Crystal record: Cs3NbAl2Si3 (P-62m)

This crystal was built from Cs3NbAl2C3 (P-62m; itself a randomly generated crystal) by replacing C by Si.

How was it computed?
PBE: plane-wave DFT (Quantum ESPRESSO), gave the structure
PET-OMat-S: machine-learned potential, relaxed for itself

Computing times, on virtual CPUs of a shared server
Method | k-points | One run
PBE (Quantum ESPRESSO) | 6×6×6 | 2.6 min on 4 CPUs
PET-OMat-S | n/a | under 1 s on 1 CPU
One run is the wall time to compute the 9-atom cell from scratch, at fixed geometry with those k-points, plus any analysis of its bands, orbitals and charges, which differs between methods.

The density of states is a broadened average over interpolated bands, and can be 20% or more from the value at the Fermi level itself.

What does the calculation predict?
Property | PBE | PET-OMat-S
Formation energy (eV/atom) | 0.286 | 0.269
Volume per atom (Å³) | 34.20 | 34.26
Bulk modulus (GPa) | n/a | 30
Density of states at E_F (states/eV per atom) | 0.97 | n/a

It has no band gap in PBE.

What is known of its stability?
At 0 K, PET-OMat-S finds no imaginary vibration in a supercell of 72 atoms. In PBE it is unstable against its elements.

Where are the atoms?
The crystal is hexagonal (P-62m). Its primitive cell in POSCAR format:
Cs3NbAl2Si3
1.0
6.4893 3.7466 0
-6.4893 3.7466 0
0 0 6.3293
Si Al Nb Cs
3 2 1 3
Direct
0.3367 0.3367 0
0.6633 0 0
0 0.6633 0
0.3333 0.6667 0
0.6667 0.3333 0
0 0 0
0.6694 0.6694 0.5
0 0.3306 0.5
0.3306 0 0.5